Relaxed point defects in BPd9 (P-1)

Each is one defect in a periodic cell, named by the atoms that it adds and removes. Nearby atoms may have rearranged, and its site needn't be the most stable one. Unless it was free, the lattice is the bulk crystal's, which may come from another functional.

One interstitial H atom (BHPd9), relaxed in r2SCAN with the lattice free:
11
Lattice="4.9111 -0.019 0.003 3.2761 0.5231 6.1207 -5.7151 -5.9256 -12.2238" pbc="T T T"
Pd -1.653 -5.233 -10.473
Pd -3.261 -3.818 -7.117
Pd -0.774 -4.261 -5.747
Pd 0.023 -2.467 -3.77
H -0.84 -3.5 -2.618
Pd 2.422 -2.907 -2.371
Pd 3.229 -1.149 -0.352
B 4.916 -0.039 0.018
Pd 5.753 -1.588 1.072
Pd 6.552 0.179 3.051
Pd 4.117 -0.179 4.378
